Relaxed surfaces of Ge4Nb3Sb3HfTe (P4mm)

Miller indices refer to the conventional cell with roughly a = 3.8 Å, c = 16.8 Å. A slab's termination, or an adsorbate's site, needn't be the most stable one. Unless it was free, the lattice is the bulk crystal's, which may come from another functional.

A (001) slab (4 Ge, 1 Hf, 3 Nb, 3 Sb and 1 Te atoms), relaxed in r2SCAN with the first 4 atoms held:
12
Lattice="3.7703 0 0 0 3.7703 0 0 0 29.64" pbc="T T F"
Nb 0 0 12.639
Sb 1.885 1.885 13.787
Sb 0 0 15.66
Nb 1.885 1.885 16.809
Sb 0 0 7.424
Nb 1.885 1.885 8.622
Ge 1.885 0 10.614
Ge 0 1.885 10.614
Ge 1.885 0 18.832
Ge 0 1.885 18.832
Hf 0 0 20.931
Te 1.885 1.885 22.283

A (112) slab (20 Ge, 5 Hf, 15 Nb, 15 Sb and 5 Te atoms), relaxed in r2SCAN with the first 16 atoms held:
60
Lattice="5.332 0 0 0 17.4622 0 0 0 26.4628" pbc="T T F"
Nb 2.666 4.227 11.316
Nb 0 13.055 11.347
Hf 0 8.161 12.577
Nb 2.666 16.904 12.581
Sb 0 0.535 12.932
Te 2.666 9.303 12.944
Ge 1.333 5.748 13.204
Ge 3.999 5.748 13.204
Ge 1.333 14.583 13.237
Ge 3.999 14.583 13.237
Sb 2.666 2.318 13.504
Sb 0 11.197 13.551
Nb 0 3.413 13.854
Nb 2.666 12.241 13.885
Hf 2.666 7.347 15.116
Nb 0 16.09 15.12
Te 2.666 10.792 7.456
Sb 0 1.986 7.73
Hf 0 9.685 7.73
Nb 2.666 0.948 7.789
Ge 1.328 7.267 8.05
Ge 4.004 7.267 8.05
Ge 1.334 16.157 8.138
Ge 3.998 16.157 8.138
Sb 0 12.909 8.347
Sb 2.666 3.953 8.386
Nb 0 4.961 8.886
Nb 2.666 13.799 8.905
Hf 2.666 9.008 10.01
Nb 0 0.232 10.117
Te 0 10.179 10.424
Sb 2.666 1.378 10.454
Ge 1.334 6.567 10.618
Ge 3.998 6.567 10.618
Ge 1.342 15.393 10.679
Ge 3.99 15.393 10.679
Sb 0 3.081 10.965
Sb 2.666 11.975 10.993
Te 0 8.512 15.548
Sb 2.666 17.228 15.476
Ge 1.319 4.928 15.796
Ge 4.013 4.928 15.796
Ge 1.341 13.761 15.809
Ge 3.991 13.761 15.809
Sb 0 1.47 15.973
Sb 2.666 10.333 16.016
Nb 2.666 2.607 16.321
Nb 0 11.425 16.358
Nb 2.666 15.341 17.552
Hf 0 6.591 17.651
Sb 0 16.318 18.049
Ge 1.341 4.103 18.324
Ge 3.991 4.103 18.324
Te 2.666 7.625 18.283
Ge 1.316 12.985 18.367
Ge 4.016 12.985 18.367
Nb 0 1.857 18.643
Sb 2.666 0.851 18.697
Nb 2.666 10.71 18.654
Sb 0 9.829 18.893

A (102) slab (12 Ge, 3 Hf, 9 Nb, 9 Sb and 3 Te atoms), relaxed in r2SCAN with the first 12 atoms held:
36
Lattice="3.7703 0 0 0 18.2582 0 0 0 24.4215" pbc="T T F"
Sb 1.885 0.512 10.934
Te 1.885 9.676 10.95
Ge 1.885 5.887 11.301
Ge 1.885 15.115 11.346
Nb 1.885 3.264 12.182
Hf 0 7.806 12.171
Nb 1.885 12.486 12.224
Nb 0 16.946 12.176
Ge 0 5.109 13.018
Ge 0 14.337 13.063
Sb 0 1.439 13.424
Sb 0 10.709 13.488
Te 1.885 11.329 7.362
Sb 1.885 2.122 7.551
Ge 1.885 7.32 7.779
Ge 1.885 16.534 7.906
Hf 0 9.495 8.698
Nb 0 0.228 8.815
Nb 1.885 4.844 8.887
Nb 1.885 13.978 8.906
Ge 0 6.741 9.477
Ge 0 15.859 9.566
Sb 0 2.979 9.943
Sb 0 12.245 10.036
Te 1.885 8.163 14.445
Sb 1.885 17.247 14.409
Ge 1.885 4.316 14.828
Ge 1.885 13.543 14.847
Nb 1.885 1.719 15.549
Hf 0 6.283 15.531
Nb 0 15.405 15.478
Nb 1.885 10.893 15.608
Ge 0 3.633 16.506
Ge 0 12.826 16.511
Sb 0 18.082 16.803
Sb 0 9.094 16.995

A (110) slab (16 Ge, 4 Hf, 12 Nb, 12 Sb and 4 Te atoms), relaxed in r2SCAN:
48
Lattice="5.332 0 0 0 16.6283 0 0 0 25.664" pbc="T T F"
Ge 1.371 8.007 7.747
Ge 1.332 16.549 7.843
Te 5.301 11.366 8.489
Sb 2.717 13.66 8.601
Sb 5.277 3.025 8.738
Sb 2.684 5.141 8.707
Hf 2.632 10.271 8.904
Nb 2.592 1.986 9.024
Nb 0.024 6.161 9.036
Nb 0.069 14.544 9.038
Ge 3.988 8.174 10.03
Ge 3.999 16.59 9.963
Ge 1.323 8.178 10.27
Ge 1.341 16.597 10.346
Te 2.665 11.523 11.446
Nb 5.317 2 11.536
Sb 2.655 3.177 11.509
Sb 5.33 4.974 11.528
Nb 2.674 6.165 11.526
Hf 5.33 10.34 11.467
Sb 0.009 13.437 11.525
Nb 2.684 14.533 11.508
Ge 4.009 8.203 12.74
Ge 3.991 16.591 12.715
Ge 1.343 8.203 12.924
Ge 1.325 16.591 12.949
Nb 2.651 2 14.128
Sb 2.664 4.974 14.136
Nb 0.008 6.165 14.138
Sb 2.675 13.437 14.139
Sb 5.321 3.177 14.155
Hf 2.664 10.34 14.197
Te 5.331 11.523 14.218
Nb 0.018 14.533 14.156
Ge 4.007 16.597 15.318
Ge 3.989 8.178 15.394
Ge 1.322 8.174 15.634
Ge 1.333 16.59 15.701
Nb 5.258 1.986 16.64
Nb 2.69 6.161 16.628
Nb 2.735 14.544 16.626
Hf 5.298 10.271 16.76
Sb 2.611 3.025 16.926
Sb 0.018 5.141 16.957
Sb 0.051 13.66 17.063
Te 2.635 11.366 17.175
Ge 3.998 16.549 17.821
Ge 4.037 8.007 17.917

A (113) slab (20 Ge, 5 Hf, 15 Nb, 15 Sb and 5 Te atoms), relaxed in r2SCAN with the first 24 atoms held:
60
Lattice="5.332 0 0 2.666 18.4518 0 0 0 26.4177" pbc="T T F"
Hf 5.332 9.264 11.099
Sb 2.666 3.35 11.212
Ge 1.333 6.788 11.387
Ge 3.999 6.788 11.387
Te 2.666 10.345 11.618
Nb 5.332 4.385 11.71
Nb 2.666 17.923 12.305
Sb 5.332 12.137 12.48
Ge 3.999 15.534 12.635
Ge 6.665 15.534 12.635
Sb 2.666 0.507 12.803
Nb 2.666 13.125 12.955
Hf 2.666 8.109 13.501
Sb 5.332 2.194 13.615
Ge 1.333 5.633 13.789
Ge 3.999 5.633 13.789
Te 5.332 9.19 14.021
Nb 2.666 3.23 14.113
Nb 5.332 16.768 14.708
Sb 2.666 10.981 14.883
Ge 3.999 14.379 15.038
Ge 6.665 14.379 15.038
Sb 2.666 17.803 15.205
Nb 5.332 11.969 15.358
Sb 5.332 14.735 7.637
Nb 5.332 1.648 7.761
Ge 4.005 17.826 7.833
Ge 6.659 17.826 7.833
Sb 2.666 2.704 7.872
Nb 2.666 15.449 8.325
Te 5.332 11.311 8.697
Sb 5.332 4.531 8.765
Ge 1.325 7.817 8.918
Ge 4.007 7.817 8.918
Hf 2.666 10.229 8.883
Nb 2.666 5.451 9.411
Nb 2.666 0.62 9.984
Sb 2.666 13.207 9.956
Ge 4 16.707 10.253
Ge 6.664 16.707 10.253
Sb 5.332 1.694 10.463
Nb 5.332 14.258 10.538
Sb 2.666 1.005 15.943
Hf 5.332 6.95 15.948
Ge 1.338 4.444 16.208
Ge 3.994 4.444 16.208
Nb 5.332 2.069 16.439
Te 2.666 8.104 16.56
Nb 2.666 15.687 17.017
Nb 2.666 11.003 17.543
Ge 4.03 13.306 17.514
Ge 6.634 13.306 17.514
Sb 5.332 16.62 17.637
Sb 5.332 10.436 18.025
Hf 2.666 5.737 18.248
Nb 2.666 1.003 18.648
Ge 1.34 3.27 18.605
Ge 3.992 3.27 18.605
Sb 2.666 18.449 18.553
Te 5.332 6.884 18.913

A (111) slab (16 Ge, 4 Hf, 12 Nb, 12 Sb and 4 Te atoms), relaxed in r2SCAN with the first 18 atoms held:
48
Lattice="5.332 0 0 2.666 16.8406 0 0 0 25.5295" pbc="T T F"
Sb 2.666 12.876 10.953
Nb 5.332 13.959 11.127
Ge 1.333 7.438 11.431
Ge 3.999 7.438 11.431
Nb 5.332 1.109 11.767
Sb 2.666 2.243 11.949
Sb 5.332 4.092 12.245
Nb 2.666 5.227 12.427
Ge 3.999 15.754 12.765
Ge 6.665 15.754 12.765
Hf 5.332 9.307 13.081
Te 2.666 10.491 13.271
Sb 5.332 12.454 13.586
Nb 2.666 13.536 13.759
Ge 1.333 7.016 14.064
Ge 3.999 7.016 14.064
Nb 2.666 0.687 14.399
Sb 5.332 1.821 14.581
Te 2.692 11.071 7.619
Ge 6.618 16.446 7.742
Hf 5.35 10.036 8.054
Sb 5.289 13.607 8.105
Nb 2.598 14.352 8.678
Ge 1.334 7.729 8.777
Ge 4.028 7.732 8.765
Sb 5.366 2.576 9.188
Nb 2.703 1.489 9.282
Sb 2.682 4.525 9.534
Nb 5.343 5.606 9.9
Ge 3.987 16.189 10
Ge 6.655 16.167 10.234
Hf 2.675 9.747 10.417
Te 5.34 10.972 10.623
Sb 2.667 3.629 14.802
Nb 5.334 4.791 14.984
Ge 3.984 15.357 15.301
Ge 6.665 15.303 15.564
Hf 2.662 8.923 15.684
Te 5.33 10.034 16.178
Nb 5.258 13.136 16.206
Sb 2.604 12.183 16.486
Ge 1.328 6.568 16.706
Ge 4.005 6.573 16.712
Nb 0.062 0.31 16.868
Sb 2.718 1.268 17.285
Nb 2.675 4.399 17.381
Sb 5.34 3.491 17.635
Ge 3.964 14.893 17.75

A (111) slab (16 Ge, 4 Hf, 12 Nb, 12 Sb and 4 Te atoms), relaxed in r2SCAN with the first 19 atoms held:
48
Lattice="5.332 0 0 2.666 16.8406 0 0 0 25.2133" pbc="T T F"
Sb 2.666 12.876 10.637
Nb 5.332 13.959 10.811
Ge 1.333 7.438 11.115
Ge 3.999 7.438 11.115
Nb 5.332 1.109 11.45
Sb 2.666 2.243 11.632
Sb 5.332 4.092 11.929
Nb 2.666 5.227 12.111
Ge 3.999 15.754 12.448
Ge 6.665 15.754 12.448
Hf 5.332 9.307 12.765
Te 2.666 10.491 12.955
Sb 5.332 12.454 13.269
Nb 2.666 13.536 13.443
Ge 1.333 7.016 13.747
Ge 3.999 7.016 13.747
Nb 2.666 0.687 14.083
Sb 5.332 1.821 14.265
Sb 2.666 3.67 14.561
Te 2.666 11.15 7.272
Hf 5.332 10.143 7.751
Sb 5.332 13.406 7.848
Nb 2.666 14.258 8.409
Ge 1.317 7.772 8.457
Ge 4.015 7.772 8.457
Sb 5.332 2.599 8.887
Nb 2.666 1.535 9.02
Sb 2.666 4.552 9.225
Nb 5.332 5.624 9.586
Ge 3.996 16.181 9.678
Ge 6.668 16.181 9.678
Hf 2.666 9.762 10.097
Te 5.332 10.99 10.349
Nb 5.332 4.801 14.68
Ge 3.991 15.351 15.016
Ge 6.673 15.351 15.016
Hf 2.666 8.902 15.358
Te 5.332 10.031 15.831
Nb 5.332 13.191 15.932
Sb 2.666 12.299 16.199
Ge 1.332 6.587 16.413
Ge 4 6.587 16.413
Nb 5.332 0.269 16.593
Sb 2.666 1.289 16.946
Nb 2.666 4.425 17.116
Sb 5.332 3.502 17.35
Ge 4.003 14.929 17.578
Ge 6.661 14.929 17.578

A (101) slab (12 Ge, 3 Hf, 9 Nb, 9 Sb and 3 Te atoms), relaxed in r2SCAN with the first 14 atoms held:
36
Lattice="3.7703 0 0 0 17.0504 0 0 0 26.4364" pbc="T T F"
Te 1.885 9.945 11.177
Sb 0 3.208 11.582
Nb 1.885 12.953 11.859
Ge 1.885 6.304 12.284
Ge 0 14.935 12.308
Hf 0 8.358 12.75
Sb 1.885 0.965 13.007
Sb 0 11.467 13.455
Nb 1.885 3.912 13.675
Ge 0 5.887 14.123
Ge 1.885 14.518 14.147
Nb 0 16.479 14.591
Te 1.885 9.111 14.854
Sb 0 2.374 15.259
Te 1.885 10.836 7.34
Nb 1.885 13.703 8.425
Ge 1.885 6.991 8.543
Ge 0 15.589 8.614
Hf 0 9.298 9.005
Sb 1.885 1.91 9.342
Sb 0 12.217 9.791
Nb 1.885 4.801 10.144
Ge 0 6.772 10.322
Ge 1.885 15.369 10.45
Nb 0 0.299 10.921
Nb 1.885 12.022 15.551
Ge 0 14.037 15.976
Ge 1.885 5.476 16.058
Hf 0 7.522 16.338
Sb 1.885 0.213 16.688
Sb 0 10.544 17.204
Nb 1.885 3.088 17.284
Ge 0 5.145 17.843
Ge 1.885 13.797 17.804
Nb 0 15.674 17.99
Sb 0 1.477 18.862
